Relaxed crystal structures

Li2MoS4 (I-42m), relaxed in r2SCAN+rVV10:
{"group": "I-42m", "cell": {"a": 6.028, "c": 9.184}, "sites": [["Li", "4c", 0, 0.5, 0], ["Mo", "2a", 0, 0, 0], ["S", "8i", 0.2129, 0.2129, 0.1338]]}

Li2PtS3 (C2/m), relaxed in r2SCAN+rVV10:
{"group": "C2/m", "cell": {"a": 6.184, "b": 10.691, "c": 6.241, "beta": 109.02}, "sites": [["Pt", "4g", 0, 0.1667, 0], ["Li", "2b", 0, 0.5, 0], ["Li", "2c", 0, 0, 0.5], ["Li", "4h", 0, 0.3319, 0.5], ["S", "4i", 0.2173, 0, 0.2273], ["S", "8j", 0.252, 0.3213, 0.2242]]}

Li2PtS3 (P-31m), relaxed in r2SCAN+rVV10:
{"group": "P-31m", "cell": {"a": 6.125, "c": 5.94}, "sites": [["Pt", "2c", "1/3", "2/3", 0], ["Li", "1a", 0, 0, 0], ["Li", "1b", 0, 0, 0.5], ["Li", "2d", "1/3", "2/3", 0.5], ["S", "6k", 0.3462, 0, 0.2213]]}

Li2Pt2S5 (C2/m), relaxed in r2SCAN+rVV10:
{"group": "C2/m", "cell": {"a": 6.116, "b": 17.743, "c": 6.183, "beta": 107.82}, "sites": [["Pt", "4g", 0, 0.1008, 0], ["Pt", "4g", 0, 0.2995, 0], ["Li", "2b", 0, 0.5, 0], ["Li", "2c", 0, 0, 0.5], ["Li", "4h", 0, 0.4045, 0.5], ["S", "4i", 0.2157, 0, 0.2313], ["S", "8j", 0.2324, 0.1987, 0.2118], ["S", "8j", 0.2434, 0.3927, 0.2227]]}

LiAuS2 (P42/mmc), relaxed in r2SCAN:
{"group": "P4_2/mmc", "cell": {"a": 3.694, "c": 11.862}, "sites": [["Au", "2a", 0, 0, 0], ["Li", "2f", 0.5, 0.5, 0.25], ["S", "4i", 0, 0.5, 0.1264]]}

LiAuS2 (P-1), relaxed in r2SCAN:
{"group": "P-1", "cell": {"a": 6.11, "b": 4.181, "c": 6.354, "alpha": 93.95, "beta": 76.12, "gamma": 81.67}, "sites": [["Au", "1a", 0, 0, 0], ["Au", "1g", 0, 0.5, 0.5], ["S", "2i", 0.248, 0.2638, 0.1593], ["S", "2i", 0.2195, 0.1108, 0.656], ["Li", "2i", 0.4268, 0.7647, 0.2673]]}

LiIrS2 (R-3m), relaxed in r2SCAN:
{"group": "R-3m", "cell": {"a": 3.602, "c": 17.207}, "sites": [["Ir", "3a", 0, 0, 0], ["Li", "3b", 0, 0, 0.5], ["S", "6c", 0, 0, 0.2641]]}

LiIrS2 (P-3m1), relaxed in HSE06:
{"group": "P-3m1", "cell": {"a": 3.599, "c": 5.617}, "sites": [["Ir", "1a", 0, 0, 0], ["Li", "1b", 0, 0, 0.5], ["S", "2d", "1/3", "2/3", 0.2087]]}

LiIrS2 (Pnma), relaxed in r2SCAN+rVV10:
{"group": "Pbnm", "cell": {"a": 5.633, "b": 11.759, "c": 3.61}, "sites": [["Ir", "4c", -0.0141, 0.8677, 0.25], ["Li", "4c", 0.4961, 0.8824, 0.25], ["S", "4c", 0.768, 0.2006, 0.25], ["S", "4c", 0.2097, 0.0402, 0.25]]}

LiIrS2 (P3m1), relaxed in r2SCAN+rVV10:
{"group": "P3m1", "cell": {"a": 3.614, "c": 6.016}, "sites": [["Ir", "1a", 0, 0, 0], ["S", "1b", "1/3", "2/3", 0.1908], ["S", "1c", "2/3", "1/3", 0.7994], ["Li", "1b", "1/3", "2/3", 0.5835]]}
